Relaxed crystal structures

NaRhS2 (P-3m1), relaxed in r2SCAN+rVV10:
{"group": "P-3m1", "cell": {"a": 3.59, "c": 6.268}, "sites": [["Rh", "1a", 0, 0, 0], ["Na", "1b", 0, 0, 0.5], ["S", "2d", "1/3", "2/3", 0.1916]]}

NaRhS2 (P63/mmc), relaxed in r2SCAN+rVV10:
{"group": "P6_3/mmc", "cell": {"a": 3.578, "c": 12.8}, "sites": [["Rh", "2a", 0, 0, 0], ["Na", "2b", 0, 0, 0.25], ["S", "4f", "1/3", "2/3", 0.0944]]}
